Relaxed surfaces of Zr3Mn3GaSn4 (P63/mmc)

Miller indices refer to the conventional cell with roughly a = 9.1 Å, c = 5.7 Å. A slab's termination, or an adsorbate's site, needn't be the most stable one. Unless it was free, the lattice is the bulk crystal's, which may come from another functional.

A (10-10) slab (4 Ga, 12 Mn, 16 Sn and 12 Zr atoms, net moment 43.1 μB), relaxed in r2SCAN with the first 20 atoms held:
44
Lattice="5.7477 0 0 0 9.2755 0 0 0 30.3635" pbc="T T F"
Mn 0 0 12.153
Mn 2.874 0 12.153
Ga 0 4.638 12.153
Ga 2.874 4.638 12.153
Zr 1.437 2.601 13.329
Zr 1.437 6.675 13.329
Sn 4.311 1.711 13.843
Sn 4.311 7.565 13.843
Zr 4.311 4.638 14.505
Sn 1.437 0 14.831
Sn 1.437 4.638 15.533
Mn 0 2.319 16.169
Mn 2.874 2.319 16.169
Mn 0 6.957 16.169
Mn 2.874 6.957 16.169
Sn 4.311 0 16.806
Sn 4.311 4.638 17.508
Zr 1.437 0 17.834
Sn 1.437 2.927 18.496
Sn 1.437 6.349 18.496
Sn 1.437 0 7.498
Mn 0.035 2.299 8.209
Mn 2.839 2.299 8.209
Mn 0.035 6.977 8.209
Mn 2.839 6.977 8.209
Sn 4.311 4.638 8.527
Sn 4.311 0 9.327
Zr 1.437 4.638 9.736
Sn 1.437 1.709 10.521
Sn 1.437 7.567 10.521
Zr 4.311 2.629 10.914
Zr 4.311 6.646 10.914
Zr 4.311 2.039 19.029
Zr 4.311 7.237 19.029
Ga 0.053 0 20.183
Ga 2.821 0 20.183
Mn 2.907 4.638 20.162
Mn 5.714 4.638 20.162
Zr 1.437 2.047 21.335
Zr 1.437 7.229 21.335
Sn 4.311 2.936 22.001
Sn 4.311 6.339 22.001
Zr 4.311 0 22.334
Sn 1.437 4.638 22.735

A (10-10) slab (4 Ga, 12 Mn, 16 Sn and 12 Zr atoms, net moment 44.9 μB), relaxed in r2SCAN:
44
Lattice="5.7477 0 0 0 9.2755 0 0 0 31.0657" pbc="T T F"
Mn 2.905 6.912 7.662
Mn 5.716 6.912 7.662
Sn 4.311 4.603 8.025
Sn 4.311 9.229 8.874
Zr 1.437 4.753 9.132
Sn 1.437 1.783 9.794
Sn 1.437 7.684 9.839
Zr 4.311 2.603 10.192
Zr 4.311 6.633 10.452
Mn 0.003 0.037 11.533
Mn 2.871 0.037 11.533
Ga 0.029 4.564 11.477
Ga 2.845 4.564 11.477
Zr 1.437 6.653 12.64
Zr 1.437 2.568 12.759
Sn 4.311 1.758 13.153
Sn 4.311 7.585 13.227
Zr 4.311 4.651 13.831
Sn 1.437 9.236 14.208
Sn 1.437 4.646 14.876
Mn 0 2.308 15.524
Mn 2.874 2.308 15.524
Mn 0 6.946 15.542
Mn 2.874 6.946 15.542
Sn 4.311 0.009 16.189
Sn 4.311 4.598 16.858
Zr 1.437 0.013 17.234
Sn 1.437 2.947 17.838
Sn 1.437 6.396 17.912
Zr 4.311 7.206 18.306
Zr 4.311 2.015 18.425
Mn 2.877 4.675 19.532
Mn 5.745 4.675 19.532
Ga 2.903 9.202 19.588
Ga 5.719 9.202 19.588
Zr 1.437 1.996 20.614
Zr 1.437 7.24 20.873
Sn 4.311 3.047 21.227
Sn 4.311 6.42 21.271
Zr 4.311 0.115 21.933
Sn 1.437 4.592 22.192
Sn 1.437 9.241 23.041
Mn 0.032 2.275 23.403
Mn 2.842 2.275 23.403

A (11-20) slab (6 Ga, 18 Mn, 24 Sn and 18 Zr atoms, net moment 63.8 μB), relaxed in r2SCAN with the first 22 atoms held:
66
Lattice="5.7477 0 0 0 16.0657 0 0 0 27.2025" pbc="T T F"
Sn 1.437 6.343 12.138
Sn 4.311 9.723 12.138
Zr 1.437 1.176 12.464
Zr 4.311 14.889 12.464
Mn 0 4.016 12.746
Mn 2.874 4.016 12.746
Mn 0 12.049 12.746
Mn 2.874 12.049 12.746
Zr 4.311 6.857 13.028
Zr 1.437 9.209 13.028
Sn 4.311 1.69 13.354
Sn 1.437 14.376 13.354
Mn 0 0 15.065
Mn 2.874 0 15.065
Sn 1.437 2.678 15.065
Sn 4.311 4.653 15.065
Zr 1.437 5.681 15.065
Ga 0 8.033 15.065
Ga 2.874 8.033 15.065
Zr 4.311 10.385 15.065
Sn 1.437 11.413 15.065
Sn 4.311 13.388 15.065
Sn 4.311 1.727 7.431
Sn 1.437 14.339 7.431
Sn 1.437 6.336 7.932
Sn 4.311 9.73 7.932
Zr 4.311 6.828 7.958
Zr 1.437 9.238 7.958
Mn 2.954 4.039 8.194
Mn 5.667 4.039 8.194
Mn 0.08 12.027 8.194
Mn 2.793 12.027 8.194
Zr 1.437 1.098 8.39
Zr 4.311 14.968 8.39
Mn 0 8.033 10.234
Mn 2.874 8.033 10.234
Ga 0 0 10.42
Ga 2.874 0 10.42
Sn 1.437 3.313 10.426
Sn 4.311 12.752 10.426
Zr 4.311 2.336 10.483
Sn 4.311 5.346 10.481
Sn 1.437 10.72 10.481
Zr 1.437 13.73 10.483
Sn 4.311 1.685 16.766
Sn 1.437 14.381 16.766
Zr 4.311 6.895 17.048
Zr 1.437 9.17 17.048
Mn 0.024 3.962 17.467
Mn 2.85 3.962 17.467
Mn 2.898 12.104 17.467
Mn 5.723 12.104 17.467
Zr 1.437 1.106 17.624
Zr 4.311 14.959 17.624
Sn 1.437 6.29 18.051
Sn 4.311 9.776 18.051
Zr 4.311 2.374 19.605
Mn 0 8.033 19.643
Mn 2.874 8.033 19.643
Zr 1.437 13.692 19.605
Sn 4.311 5.382 19.7
Sn 1.437 10.684 19.7
Ga 0 0 20.052
Ga 2.874 0 20.052
Sn 1.437 2.865 20.072
Sn 4.311 13.2 20.072

A (10-11) slab (6 Ga, 18 Mn, 24 Sn and 18 Zr atoms, net moment 65 μB), relaxed in r2SCAN with the first 22 atoms held:
66
Lattice="9.2755 0 0 4.6378 9.8773 0 0 0 27.6842" pbc="T T F"
Sn 4.638 2.069 12.174
Zr 7.238 6.569 12.488
Zr 11.313 6.569 12.488
Sn 9.276 1.498 12.583
Mn 2.319 3.423 12.972
Mn 6.957 3.423 12.972
Mn 4.638 8.361 12.972
Ga 9.276 8.361 12.972
Sn 4.638 5.348 13.362
Zr 2.601 0.277 13.457
Zr 6.675 0.277 13.457
Sn 9.276 4.777 13.771
Zr 4.638 2.906 15.109
Sn 6.349 7.823 15.124
Sn 12.202 7.823 15.124
Ga 4.638 0.156 15.31
Mn 9.276 0.156 15.31
Mn 6.957 5.095 15.31
Mn 11.594 5.095 15.31
Sn 1.711 2.367 15.495
Sn 7.565 2.367 15.495
Zr 9.276 7.285 15.51
Sn 9.276 8.396 7.463
Ga 9.276 5.241 7.66
Zr 1.974 3.395 7.99
Zr 7.301 3.395 7.99
Sn 4.638 7.908 7.987
Mn 7.009 9.83 8.227
Mn 11.542 9.83 8.227
Mn 4.638 5.002 8.299
Sn 4.638 1.906 8.468
Sn 9.276 1.423 8.773
Zr 7.211 6.73 8.858
Zr 11.34 6.73 8.858
Mn 2.317 1.745 10.535
Mn 6.958 1.745 10.535
Sn 2.95 4.468 10.507
Sn 6.325 4.468 10.507
Zr 9.276 9.436 10.469
Ga 9.276 6.689 10.625
Zr 9.276 3.952 10.678
Mn 4.638 6.681 10.738
Sn 6.349 8.881 10.822
Sn 12.202 8.881 10.822
Sn 4.638 5.408 16.799
Zr 2.627 0.021 17.179
Zr 6.648 0.021 17.179
Sn 9.276 4.868 17.264
Ga 4.638 1.852 17.598
Mn 6.932 6.767 17.638
Mn 11.619 6.767 17.638
Mn 9.276 1.832 17.685
Zr 2.643 3.63 18.139
Zr 6.633 3.63 18.139
Sn 4.638 8.813 18.151
Sn 9.276 8.028 18.57
Zr 4.638 6.227 19.609
Mn 9.276 3.655 19.932
Mn 6.846 8.456 19.866
Mn 11.705 8.456 19.866
Zr 4.638 0.764 19.997
Sn 1.739 1.371 19.955
Sn 7.537 1.371 19.955
Ga 4.638 3.516 20.229
Sn 7.425 5.683 20.311
Sn 11.126 5.683 20.311

A (21-30) slab (8 Ga, 24 Mn, 32 Sn and 24 Zr atoms, net moment 85.7 μB), relaxed in r2SCAN with the first 38 atoms held:
88
Lattice="5.7477 0 0 0 24.5407 0 0 0 28.6873" pbc="T T F"
Zr 1.437 3.293 11.833
Sn 4.311 15.776 12.079
Zr 4.311 0.983 12.278
Sn 1.437 13.836 12.452
Sn 4.311 3.965 12.61
Zr 4.311 12.827 12.646
Sn 4.311 20.388 12.934
Ga 0 10.517 13.091
Ga 2.874 10.517 13.091
Mn 0 22.788 13.091
Mn 2.874 22.788 13.091
Sn 1.437 0.647 13.248
Zr 1.437 8.208 13.536
Sn 1.437 17.069 13.572
Sn 4.311 7.199 13.73
Zr 1.437 20.052 13.904
Sn 1.437 5.259 14.103
Zr 4.311 17.742 14.349
Mn 0 2.629 14.609
Mn 2.874 2.629 14.609
Mn 0 14.9 14.609
Mn 2.874 14.9 14.609
Zr 1.437 12.057 14.869
Sn 4.311 0 15.115
Zr 4.311 9.747 15.314
Sn 1.437 22.601 15.488
Sn 4.311 12.73 15.646
Zr 4.311 21.592 15.683
Sn 4.311 4.612 15.97
Mn 0 7.012 16.127
Mn 2.874 7.012 16.127
Ga 0 19.282 16.127
Ga 2.874 19.282 16.127
Sn 1.437 9.411 16.285
Sn 1.437 1.293 16.608
Zr 1.437 16.972 16.572
Sn 4.311 15.963 16.766
Zr 1.437 4.276 16.941
Sn 1.437 24.124 7.393
Zr 1.437 2.436 8.049
Zr 4.311 0.128 8.371
Mn 0.069 21.982 8.603
Mn 2.805 21.982 8.603
Sn 4.311 19.648 8.787
Zr 1.437 19.129 8.918
Sn 1.437 5.145 9.291
Zr 4.311 16.795 9.349
Sn 1.437 16.268 9.392
Zr 4.311 4.215 9.71
Sn 4.311 11.632 9.804
Ga 2.986 1.834 10.043
Ga 5.635 1.834 10.043
Mn 2.948 14.053 10.103
Mn 5.674 14.053 10.103
Sn 1.437 8.284 10.453
Zr 1.437 24.093 10.512
Sn 4.311 23.002 10.739
Zr 1.437 11.261 10.878
Sn 1.437 21.098 11.102
Zr 4.311 9.018 11.3
Mn 0.002 18.38 11.372
Mn 2.872 18.38 11.372
Mn 0.015 6.141 11.547
Mn 2.859 6.141 11.547
Zr 4.311 2.028 17.329
Sn 1.437 13.942 17.356
Mn 2.918 11.353 17.661
Mn 5.704 11.353 17.661
Mn 2.9 23.741 17.709
Mn 5.721 23.741 17.709
Zr 1.437 20.759 17.862
Sn 4.311 8.722 18.133
Zr 4.311 18.566 18.263
Zr 4.311 5.816 18.605
Sn 4.311 21.575 18.72
Sn 1.437 6.492 18.925
Sn 4.311 13.374 19.017
Mn 2.919 15.8 19.192
Mn 5.703 15.8 19.192
Zr 1.437 1.17 19.521
Ga 2.88 3.58 19.515
Ga 5.742 3.58 19.515
Sn 1.437 18.132 19.465
Sn 4.311 0.801 20.082
Sn 1.437 22.779 20.167
Mn 2.879 20.204 20.624
Mn 5.742 20.204 20.624
Sn 4.311 17.639 21.172

A (20-21) slab (8 Ga, 24 Mn, 32 Sn and 24 Zr atoms, net moment 86.1 μB), relaxed in r2SCAN with the first 34 atoms held:
88
Lattice="9.2755 0 0 4.6378 14.0239 0 0 0 28.31" pbc="T T F"
Sn 7.565 6.967 12.017
Sn 10.986 6.967 12.017
Sn 4.638 10.291 12.278
Sn 4.638 13.778 12.305
Ga 4.638 4.821 12.579
Mn 9.276 4.821 12.579
Mn 6.957 11.833 12.579
Mn 11.594 11.833 12.579
Sn 9.276 9.889 12.854
Sn 9.276 13.376 12.881
Sn 1.711 2.676 13.142
Sn 7.565 2.676 13.142
Zr 4.638 2.296 13.685
Zr 6.675 9.029 14.084
Zr 11.876 9.029 14.084
Mn 2.319 0.165 14.226
Mn 6.957 0.165 14.226
Ga 4.638 7.177 14.226
Mn 9.276 7.177 14.226
Zr 2.601 5.326 14.367
Zr 6.675 5.326 14.367
Zr 4.638 12.058 14.767
Sn 7.565 11.679 15.309
Sn 10.986 11.679 15.309
Sn 9.276 0.978 15.57
Sn 9.276 4.466 15.597
Mn 2.319 2.521 15.872
Mn 6.957 2.521 15.872
Ga 4.638 9.533 15.872
Mn 9.276 9.533 15.872
Sn 4.638 0.576 16.146
Sn 4.638 4.063 16.173
Sn 7.565 7.387 16.434
Sn 10.986 7.387 16.434
Ga 9.276 12.019 7.232
Mn 4.638 11.73 7.716
Zr 7.022 13.524 7.712
Zr 11.529 13.524 7.712
Zr 7.28 10.243 7.905
Zr 11.271 10.243 7.905
Zr 4.638 2.724 8.374
Sn 1.691 2.289 8.606
Sn 7.585 2.289 8.606
Sn 4.638 5.62 8.808
Sn 4.638 8.944 8.85
Ga 4.638 0.135 9.108
Mn 6.944 7.103 9.241
Mn 11.607 7.103 9.241
Mn 9.276 0.164 9.342
Sn 9.276 8.647 9.294
Sn 9.276 5.173 9.612
Sn 6.29 11.993 9.995
Sn 12.261 11.993 9.995
Zr 9.276 11.647 10.275
Zr 2.628 4.334 10.719
Zr 6.648 4.334 10.719
Mn 6.968 9.454 10.845
Mn 11.583 9.454 10.845
Mn 9.276 2.47 10.914
Ga 4.638 2.477 10.992
Zr 2.629 0.618 11.054
Zr 6.646 0.618 11.054
Zr 4.638 7.336 11.456
Zr 4.638 7.022 16.97
Zr 6.642 13.746 17.362
Zr 11.909 13.746 17.362
Ga 4.638 11.902 17.452
Mn 2.29 4.836 17.575
Mn 6.985 4.836 17.575
Mn 9.276 11.882 17.565
Zr 6.632 10.013 17.691
Zr 11.919 10.013 17.691
Zr 9.276 2.705 17.955
Sn 2.854 2.344 18.728
Sn 6.421 2.344 18.728
Mn 4.638 0.282 19.034
Sn 9.276 5.614 18.955
Sn 9.276 9.263 18.981
Mn 6.975 7.232 19.13
Mn 11.576 7.232 19.13
Ga 9.276 0.295 19.4
Sn 4.638 5.154 19.396
Sn 4.638 8.655 19.716
Sn 7.504 12.33 19.856
Sn 11.047 12.33 19.856
Zr 4.638 11.644 20.056
Mn 7.027 9.749 20.544
Mn 11.524 9.749 20.544
